Relaxed structures: amorphous B57Li35Al8 oxide

A learned potential made each cell by melting and quenching, and DFT then relaxed it at 0 K.

A cell of the glass, with its volume free (Al4B26Li16O53), relaxed in r2SCAN+rVV10:
99
Lattice="10.3331 0 0 0 10.3331 0 0 0 10.3331" pbc="T T T"
Li 5.713 9.139 0.233
Li 10.02 3.457 0.273
Li 4.501 6.38 0.333
B 3.775 0.921 0.375
O 5.806 4.889 0.465
O 2.876 5.482 0.508
O 2.464 1.034 0.736
B 1.684 2.224 0.729
O 4.707 1.779 0.819
Li 1.334 6.507 0.837
O 10.078 5.264 0.905
B 9.688 8.058 0.98
O 6.532 0.224 1.14
B 6.023 1.439 1.222
O 0.664 8.272 1.202
O 4.897 7.83 1.328
O 0.526 2.165 1.368
Li 0.952 10.216 1.532
O 6.683 2.505 1.826
O 8.648 8.17 1.817
Li 8.122 9.943 1.813
Al 5.966 4.09 1.998
B 0.044 5.234 2.223
Li 3.007 5.539 2.478
Li 7.329 7.135 2.591
B 4.744 8.189 2.59
O 4.407 4.109 2.751
O 7.204 5.081 2.832
O 1.138 5.765 2.822
Li 10.033 2.384 3.047
Li 1.353 8.09 3.039
O 8.995 0.65 3.108
O 9.531 4.476 3.121
Li 7.384 1.506 3.33
O 3.517 8.307 3.252
B 8.207 4.333 3.375
O 5.92 8.347 3.362
O 0.872 10.066 3.497
Li 2.09 1.224 3.843
O 3.957 1.984 3.817
B 3.904 3.348 3.758
B 9.912 10.328 3.83
O 7.88 3.247 4.197
B 6.407 9.245 4.274
O 6.027 0.219 4.385
O 0.878 2.609 4.503
Li 1.201 4.595 4.5
O 3.748 6.317 4.46
B 3.431 7.748 4.581
O 3.348 4.025 4.835
O 7.533 8.795 4.925
Al 5.04 1.435 5.109
O 2.034 7.895 5.087
O 9.589 9.944 5.195
B 3.924 5.235 5.258
Li 1.093 9.559 5.426
B 7.35 3.25 5.501
O 4.29 8.487 5.56
O 6.107 2.719 5.656
B 8.358 9.599 5.672
B 0.983 2.199 5.765
O 1.833 1.018 5.966
O 1.459 5.712 6.217
B 1.781 7.175 6.27
O 4.613 5.186 6.43
O 8.076 3.741 6.51
O 4.106 1.401 6.597
B 3.977 8.35 6.848
B 2.861 0.949 6.883
O 0.441 2.721 6.881
O 7.925 10.041 6.872
B 0.448 6.142 7.114
O 0.597 7.519 7.066
Li 4.947 3.241 7.206
O 3.047 7.326 7.217
Al 9.515 3.719 7.47
O 4.473 9.128 7.849
O 9.983 5.372 7.859
Al 3.937 5.877 7.866
B 7.999 0.214 8.121
O 2.652 0.295 8.08
O 7.377 1.393 8.375
B 3.741 9.981 8.618
O 3.254 4.538 8.688
B 7.63 2.639 8.844
O 5.177 6.677 8.796
O 8.886 3.147 9.044
B 6.513 6.821 8.954
O 7.078 8.069 9.01
O 6.496 3.395 9.096
O 7.28 5.677 9.136
O 8.602 9.832 9.127
B 8.368 8.498 9.338
Li 9.242 5.838 9.64
B 6.52 4.634 9.695
O 9.294 7.709 9.917
O 4.16 10.188 9.894
B 2.76 4.453 9.979
O 2.099 3.261 10.271

A cell of the glass, with its volume free (Al4B26Li16O53), relaxed in r2SCAN+rVV10:
99
Lattice="10.1563 0 0 0 10.1563 0 0 0 10.1563" pbc="T T T"
O 1.88 5.071 0.023
O 3.91 9.566 0.385
O 0.801 1.249 0.719
O 3.543 7.271 0.742
O 1.317 8.053 0.692
O 6.902 3.226 0.788
B 5.183 9.975 1.037
Li 4.858 2.448 1.14
O 2.993 3.29 1.101
Li 10.099 2.968 1.226
B 2.302 7.338 1.404
Li 2.747 0.575 1.489
O 8.142 7.79 1.459
O 5.947 8.744 1.456
B 7.293 8.836 1.581
O 6.666 5.908 1.715
B 7.899 6.484 1.739
O 7.983 10.034 1.666
Li 5.16 7.05 1.819
B 0.514 0.912 1.983
O 4.873 0.685 2.13
O 9.007 5.746 2.118
Al 6.745 4.203 2.193
B 2.325 3.69 2.304
O 1.012 3.795 2.441
O 9.423 1.507 2.508
B 8.184 0.895 2.571
Li 0.726 5.716 2.567
O 5.237 3.581 2.689
O 2.15 6.955 2.673
O 1.325 0.262 2.838
O 3.064 4.015 3.437
B 8.923 5.156 3.428
Li 1.332 8.612 3.448
O 7.292 1.351 3.455
O 7.891 4.234 3.548
B 4.45 4.197 3.602
Al 5.666 0.643 3.745
Li 8.843 2.603 4.005
O 9.84 5.488 4.307
Li 2.937 5.917 4.293
O 7.369 7.243 4.435
O 5.94 9.205 4.37
O 4.848 5.073 4.541
Li 1.111 0.914 4.624
Li 0.914 4.04 4.648
O 4.8 1.694 4.838
Li 6.776 5.421 4.822
B 6.421 8.058 4.927
Li 9.2 7.213 5.068
O 0.618 8.516 5.11
O 0.082 2.392 5.326
O 2.885 0.698 5.841
B 3.944 1.661 5.847
O 2.231 5.042 5.851
Li 4.041 4.484 6.247
O 5.75 7.665 6.161
B 0.463 8.82 6.372
O 8.052 0.752 6.472
Al 9.051 2.181 6.553
O 7.992 3.573 6.755
O 6.713 5.542 6.783
B 5.713 6.5 6.837
O 3.921 2.596 6.879
B 1.684 5.61 6.926
B 2.273 0.414 7.041
Li 1.33 3.252 7.126
O 9.515 8.297 7.092
O 1.219 9.712 7.15
B 7.281 0.237 7.432
B 7.197 4.395 7.435
O 4.535 6.142 7.493
O 0.613 5.034 7.552
O 2.227 6.757 7.576
O 6.005 0.68 7.726
B 3.519 6.996 7.897
O 10.091 2.127 8.043
O 2.597 1.068 8.185
B 9.081 8.876 8.244
B 3.497 2.248 8.274
O 7.838 9.455 8.337
O 3.823 8.103 8.664
O 2.753 3.381 8.807
O 6.838 4.234 8.774
B 5.51 0.958 8.981
B 9.342 2.714 9.002
Li 0.949 0.596 9.149
O 4.584 1.939 9.173
O 8.058 2.188 9.214
Al 0.405 5.233 9.267
O 9.872 9.036 9.386
B 7.238 3.264 9.655
O 9.639 3.811 9.74
O 9.831 6.72 9.687
Li 7.95 0.402 9.976
B 0.245 7.886 10.003
B 3.749 8.331 9.994
O 6.035 0.4 10.114
B 2.558 3.903 10.064

A cell of the glass, with its volume free (Al3B27Li16O53), relaxed in r2SCAN+rVV10:
99
Lattice="9.9566 0 0 0 9.9566 0 0 0 9.9566" pbc="T T T"
Al 7.585 9.702 0.095
B 0.87 5.061 0.155
O 5.848 9.391 0.217
B 3.175 2.054 0.341
B 9.893 8.236 0.306
O 3.987 0.769 0.639
O 1.838 1.843 0.555
Li 2.062 9.956 0.609
B 7.15 4.358 1.057
B 6.095 6.585 1.099
O 3.696 3.206 1.215
O 0.382 9.172 1.251
O 1.385 5.328 1.431
O 7.13 5.757 1.403
O 7.915 0.554 1.606
Li 2.965 6.544 1.551
Li 4.546 9.064 1.799
O 7.666 3.552 1.998
Li 1.714 2.867 2.074
O 5.587 7.359 2.133
Li 6.798 1.901 2.15
B 4.482 3.303 2.301
Al 9.378 0.201 2.405
O 4.94 4.512 2.713
B 0.937 5.265 2.74
Li 1.081 8.21 2.724
O 2.909 8.3 2.664
O 0.363 1.529 3.004
O 4.943 2.164 2.991
Li 9.211 3.263 3.209
O 0.475 6.479 3.282
O 2.696 1.622 3.428
B 6.203 7.149 3.398
O 0.992 4.166 3.468
Li 6.867 4.453 3.503
O 3.449 6.175 3.495
B 4.013 1.34 3.63
B 3.394 7.55 3.672
O 7.091 8.133 3.727
O 9.313 8.989 3.744
B 4.576 5.302 3.925
B 1.375 1.558 3.986
B 8.385 8.093 4.149
O 5.864 6.109 4.185
O 4.567 0.296 4.288
B 0.177 6.706 4.623
O 7.95 3.588 4.805
O 8.826 7.008 4.931
O 3.927 8.028 4.862
O 4.224 4.517 5.02
Li 2.167 4.767 5.019
B 4.627 9.175 5.132
O 1.148 1.642 5.254
B 7.977 2.454 5.362
O 1.187 6.702 5.52
O 8.018 1.271 5.79
Li 9.841 0.635 6.176
O 5.513 9.168 6.159
Li 7.558 5.976 6.404
Li 2.02 2.209 6.723
O 4.202 2.211 6.706
Al 4.19 4.006 6.659
B 1.39 7.484 6.673
O 0.989 8.799 6.69
O 2.425 4.247 6.918
Li 6.476 0.812 6.992
B 5.775 8.1 7.093
O 6.966 7.575 7.215
O 0.149 4.589 7.52
O 2.004 6.919 7.713
O 1.027 0.949 7.76
B 1.479 4.599 7.848
O 5.335 4.605 7.83
B 1.41 9.649 7.773
O 6.805 2.721 7.906
O 4.659 7.796 7.878
B 4.229 1.803 7.996
O 7.782 4.922 8.129
O 4.94 0.681 8.38
B 6.57 4.1 8.396
B 7.905 2.121 8.478
B 9.079 4.353 8.547
O 7.885 0.77 8.682
O 8.985 2.885 8.797
Li 7.626 6.787 8.823
O 2.158 9.086 8.788
O 3.559 2.514 8.946
B 2.086 7.642 8.983
B 4.541 7.241 9.099
Li 0.577 1.935 9.224
O 1.852 4.737 9.19
Li 4.362 4.216 9.555
B 4.923 0.303 9.7
O 3.315 7.193 9.724
O 5.633 6.689 9.777
O 0.865 7.365 9.755
O 6.402 3.955 9.923
O 9.51 4.926 9.855
O 8.568 8.224 9.903

A cell of the glass, with its volume free (Al4B26Li16O53), relaxed in r2SCAN+rVV10:
99
Lattice="10.3515 0 0 0 10.3515 0 0 0 10.3515" pbc="T T T"
O 0.533 0.609 0.052
O 9.433 7.833 0.088
B 4.477 1.03 0.228
B 6.392 5.278 0.303
B 9.782 1.273 0.428
O 6.284 3.94 0.362
O 3.291 0.854 0.584
Li 7.248 2.354 0.695
O 7.493 5.955 0.741
Al 7.792 7.694 0.721
Li 1.624 1.03 1.627
O 10.05 2.197 1.582
Li 0.691 4.981 1.729
Li 5.007 3.663 1.775
O 3.024 3.967 2.179
O 7.34 8.09 2.335
Li 7.946 4.932 2.428
B 3.334 5.359 2.459
B 9.214 2.102 2.639
O 7.966 2.722 2.607
O 2.123 6.036 2.591
O 4.574 5.719 2.653
O 9.677 5.493 2.784
B 1.798 7.299 3.041
Li 5.906 6.961 3.07
B 7.001 9.139 3.11
O 2.793 8.202 3.194
O 1.54 10.248 3.184
O 7.752 10.256 3.177
O 5.723 2.972 3.358
B 2.707 3.322 3.388
O 0.513 7.529 3.437
O 1.861 2.331 3.474
B 9.806 6.585 3.502
B 2.652 9.561 3.46
B 6.917 2.473 3.563
O 9.527 1.341 3.764
O 5.804 8.946 3.805
Li 5.384 4.664 4.019
O 6.993 5.596 4.142
O 3.751 10.152 4.058
B 8.236 0.643 4.315
Al 0.942 1.112 4.435
O 3.316 3.955 4.497
O 8.934 6.975 4.521
B 4.921 9.67 4.587
O 7.267 1.697 4.668
B 7.92 6.098 4.959
Li 10.137 8.395 5.217
O 8.619 10.153 5.389
O 1.036 10.06 5.639
O 0.588 2.301 5.82
B 3.308 3.538 5.797
Li 5.698 1.545 5.949
O 5.203 9.919 5.896
Li 2.824 6.283 6.035
O 3.697 2.259 6.149
O 8.009 5.812 6.319
O 1.079 6.967 6.445
O 3.027 4.483 6.725
B 8.284 9.86 6.682
B 10.164 1.893 6.823
Li 7.685 4.022 6.754
O 3.123 8.077 6.767
B 1.762 7.983 6.98
B 0.825 10.095 6.969
O 8.936 2.5 7.136
O 8.672 8.655 7.144
Al 4.158 9.418 7.238
Li 0.31 5.524 7.33
B 3.207 1.784 7.381
B 7.721 1.84 7.418
O 7.66 0.446 7.507
O 6.614 2.594 7.49
O 0.147 0.774 7.6
Al 8.134 7.052 7.576
O 3.211 0.487 7.695
O 1.126 8.999 7.765
B 2.891 4.105 8.155
O 6.535 7.247 8.17
O 2.715 2.667 8.297
O 1.688 4.796 8.637
O 9.402 6.312 8.585
O 5.04 9.06 8.647
O 4.117 4.498 8.859
B 6.113 8.294 8.946
Li 5.634 3.116 9.09
Li 2.052 0.933 9.399
Li 10.102 9.538 9.424
Li 7.106 0.203 9.599
B 4.158 5.565 9.717
B 1.769 5.664 9.679
B 9.893 6.737 9.781
O 6.862 8.711 10.032
O 2.966 6.137 10.136
O 5.646 1.361 10.223
O 8.528 1.175 10.337
O 5.292 6.049 10.255
O 0.644 6.072 10.35

A cell of the glass, with its volume free (Al4B27Li17O55), relaxed in r2SCAN+rVV10:
103
Lattice="10.2034 0 0 0 10.2034 0 0 0 10.2034" pbc="T T T"
B 7.769 4.063 0.101
O 0.182 8.734 0.061
O 2.454 9.368 0.305
Al 10.155 2.485 0.367
O 0.882 6.443 0.4
O 9.057 3.883 0.501
O 7.093 5.213 0.52
B 0.073 7.507 0.688
O 4.43 1.691 0.884
Li 5.921 0.262 1.127
O 4.36 5.565 1.064
O 7.955 9.877 1.101
Li 2.59 6.416 1.266
Al 7.737 8.105 1.256
Li 9.842 5.341 1.53
O 9.262 7.295 1.575
Li 2.447 1.836 1.737
B 3.925 4.445 1.748
B 2.449 9.114 1.733
B 5.152 2.251 1.886
O 2.565 4.397 1.938
O 0.134 1.97 2.042
O 4.888 3.618 2.274
Li 5.917 5.764 2.258
O 2.508 7.908 2.268
O 6.453 7.739 2.351
O 2.488 0.049 2.496
O 6.153 1.614 2.544
Li 8.604 0.819 2.659
B 9.86 2.824 3.011
O 0.373 4.062 3.139
B 1.96 4.09 3.225
B 5.412 7.966 3.198
O 4.935 9.208 3.506
O 2.46 2.767 3.607
Li 6.962 2.859 3.647
O 8.779 2.557 3.733
O 4.833 6.787 3.694
Li 2.694 6.938 3.912
Li 6.276 0.319 4.04
Al 3.325 9.821 3.971
O 8.127 9.825 4.061
O 2.072 5.137 4.159
B 2.902 2.297 4.808
O 3.45 1.072 4.929
Al 0.413 4.919 4.903
O 8.923 5.442 5.003
B 5.018 6.481 5.127
O 2.654 8.667 5.133
O 5.354 5.088 5.244
B 8.639 9.78 5.214
O 6.62 3.176 5.521
Li 8.723 2.858 5.741
O 5.993 7.407 5.693
O 6.026 0.871 5.829
O 0.345 3.372 5.821
B 6.41 4.524 5.85
O 3.715 6.674 5.822
O 2.679 3.027 6.004
Li 2.814 5.059 5.977
B 3.453 8.011 5.981
B 8.449 5.768 6.227
O 1.046 5.922 6.242
B 6.214 2.062 6.322
B 1.353 2.741 6.424
O 9.166 9.74 6.355
Li 4.303 0.561 6.709
O 7.273 5.203 6.678
B 5.656 8.214 6.714
O 4.318 8.662 6.897
O 9.138 6.593 7.136
B 0.355 6.524 7.206
O 1.119 1.735 7.324
O 8.36 2.482 7.597
Li 8.562 8.424 7.632
O 6.589 8.604 7.596
O 5.978 2.412 7.677
Li 9.468 0.951 7.79
B 1.986 0.926 8.084
O 3.287 1.087 8.252
B 7.246 2.683 8.26
O 0.972 7.085 8.289
O 1.207 10.071 8.605
B 6.532 9.327 8.802
O 7.808 9.9 8.946
O 1.37 4.817 8.958
Li 4.272 7.961 9.028
Li 4.552 2.515 9.085
O 5.335 6.015 9.177
B 1.597 6.216 9.244
B 2.185 3.876 9.505
O 3.576 4.135 9.503
O 3.034 6.511 9.463
O 7.054 3.171 9.559
O 5.462 9.528 9.563
B 4.071 5.529 9.77
B 1.298 9.361 9.754
Li 3.899 0.334 9.871
O 9.329 1.132 9.901
B 6.507 6.208 9.883
O 7.15 7.399 9.937
O 1.618 2.739 10.037
B 8.405 0.185 10.1

A cell of the glass, with its volume free (Al3B27Li16O53), relaxed in r2SCAN+rVV10:
99
Lattice="10.093 0 0 0 10.093 0 0 0 10.093" pbc="T T T"
O 5.128 9.361 0.032
Al 3.617 4.404 0.278
O 3.278 0.654 0.353
B 6.287 5.289 0.545
B 3.781 9.439 0.452
B 4.122 1.777 0.584
Li 9.069 5.475 0.631
Li 1.362 0.295 0.654
O 7.314 9.713 0.702
O 9.977 7.062 0.755
O 4.97 5.392 0.878
O 3.098 8.39 0.857
B 6.148 8.996 0.864
O 7.286 6.126 1.049
Li 6.703 2.279 1.221
O 2.461 3.988 1.512
Li 1.684 7.412 1.451
B 9.498 8.04 1.503
O 0.006 9.295 1.619
O 4.903 1.841 1.653
Li 4.268 7.039 1.785
O 6.005 7.998 1.775
B 7.044 7.047 2.145
Li 8.472 0.298 2.197
O 8.156 2.032 2.42
O 8.37 7.846 2.422
B 2.251 4.696 2.63
O 2.694 5.986 2.761
O 7.053 4.053 2.947
B 8.178 3.219 2.955
O 1.49 0.397 3.098
B 0.585 9.357 3.055
O 1.205 8.11 3.27
O 9.34 3.888 3.408
O 6.625 6.379 3.352
Li 4.515 1.572 3.476
O 1.578 4.093 3.703
B 0.423 3.354 3.8
B 6.83 5.089 3.805
B 8.46 8.511 3.852
O 9.472 9.536 3.892
O 7.199 9.212 4.044
B 1.741 1.335 4.051
Al 2.282 7.088 4.083
O 0.541 2.129 4.444
O 3.803 7.796 4.529
O 2.888 1.64 4.637
O 8.721 7.38 4.731
O 5.554 0.558 4.936
B 6.208 9.452 4.902
O 6.772 4.994 5.171
Li 6.794 6.906 5.199
Li 9.384 0.8 5.253
O 6.113 2.737 5.38
O 1.724 6.269 5.484
B 4.288 8.314 5.643
Li 2.056 3.204 5.678
O 5.7 8.431 5.75
B 5.535 1.621 5.917
B 9.003 7.639 6.038
B 6.46 3.897 6.119
B 0.759 5.983 6.332
Li 3.116 0.851 6.535
O 9.874 6.866 6.745
O 8.244 8.566 6.658
O 3.574 8.826 6.691
O 5.207 4.44 6.945
O 0.771 4.738 6.954
O 4.959 1.533 7.106
O 7.512 3.656 7.116
O 1.466 9.573 7.129
O 9.33 0.57 7.189
B 2.364 8.592 7.319
O 2.145 2.343 7.371
B 5.352 5.704 7.443
O 6.601 6.272 7.671
O 4.292 6.531 7.721
Li 6.342 8.272 7.656
B 8.599 9.453 7.745
Li 3.846 2.932 7.772
Li 8.518 2.139 8.048
B 0.384 10.068 8.008
B 0.092 4.392 8.101
O 2.168 7.481 8.14
B 1.196 2.149 8.272
Al 7.606 4.944 8.288
B 3.091 6.442 8.381
O 7.349 9.684 8.421
Li 5.964 2.557 8.627
O 0.222 3.131 8.605
O 9.692 9.019 8.615
O 9.289 5.227 8.74
O 0.923 0.952 8.932
Li 0.164 7.264 8.914
O 2.778 5.431 9.202
B 7.328 0.364 9.572
O 7.348 1.682 9.552
O 4.087 2.826 9.711
O 6.724 4.387 9.701
